Relaxed crystal structures

AgHgGa3Sb4 (P-43m), relaxed in r2SCAN+rVV10:
{"group": "P-43m", "cell": {"a": 6.347}, "sites": [["Hg", "1a", 0, 0, 0], ["Ag", "1b", 0.5, 0.5, 0.5], ["Ga", "3c", 0, 0.5, 0.5], ["Sb", "4e", 0.2487, 0.2487, 0.2487]]}

LiHgGa3Sb4 (P-43m), relaxed in r2SCAN+rVV10:
{"group": "P-43m", "cell": {"a": 6.275}, "sites": [["Hg", "1a", 0, 0, 0], ["Li", "1b", 0.5, 0.5, 0.5], ["Ga", "3c", 0, 0.5, 0.5], ["Sb", "4e", 0.2509, 0.2509, 0.2509]]}

NaGa4SnSb3 (P-43m), relaxed in r2SCAN+rVV10:
{"group": "P-43m", "cell": {"a": 6.253}, "sites": [["Sn", "1a", 0, 0, 0], ["Na", "1b", 0.5, 0.5, 0.5], ["Sb", "3c", 0, 0.5, 0.5], ["Ga", "4e", 0.238, 0.238, 0.238]]}

NaGa4PbSb3 (P-43m), relaxed in r2SCAN+rVV10:
{"group": "P-43m", "cell": {"a": 6.298}, "sites": [["Pb", "1a", 0, 0, 0], ["Na", "1b", 0.5, 0.5, 0.5], ["Sb", "3c", 0, 0.5, 0.5], ["Ga", "4e", 0.2403, 0.2403, 0.2403]]}

SrGa5Sb3 (P-43m), relaxed in r2SCAN+rVV10:
{"group": "P-43m", "cell": {"a": 6.346}, "sites": [["Ga", "1a", 0, 0, 0], ["Sr", "1b", 0.5, 0.5, 0.5], ["Sb", "3c", 0, 0.5, 0.5], ["Ga", "4e", 0.2205, 0.2205, 0.2205]]}

GaSn2Sb (R3m), relaxed in r2SCAN+rVV10:
{"group": "R3m", "cell": {"a": 4.479, "c": 21.939}, "sites": [["Ga", "3a", 0, 0, 0], ["Sn", "3a", 0, 0, 0.1204], ["Sn", "3a", 0, 0, 0.4999], ["Sb", "3a", 0, 0, 0.6287]]}

SrGa2Sb2 (P63/mmc), relaxed in r2SCAN+rVV10:
{"group": "P6_3/mmc", "cell": {"a": 4.332, "c": 17.895}, "sites": [["Sr", "2a", 0, 0, 0], ["Ga", "4f", "2/3", "1/3", 0.1816], ["Sb", "4f", "1/3", "2/3", 0.1235]]}

Ga4Bi3Sb (P-43m), relaxed in r2SCAN+rVV10:
{"group": "P-43m", "cell": {"a": 6.264}, "sites": [["Sb", "1a", 0, 0, 0], ["Bi", "3c", 0, 0.5, 0.5], ["Ga", "4e", 0.2462, 0.2462, 0.2462]]}

SrGa4Bi2Sb2 (P-3m1), relaxed in r2SCAN+rVV10:
{"group": "P-3m1", "cell": {"a": 4.41, "c": 16.134}, "sites": [["Sr", "1a", 0, 0, 0], ["Sb", "2d", "1/3", "2/3", 0.1356], ["Ga", "2d", "2/3", "1/3", 0.1981], ["Bi", "2d", "2/3", "1/3", 0.3652], ["Ga", "2c", 0, 0, 0.4239]]}
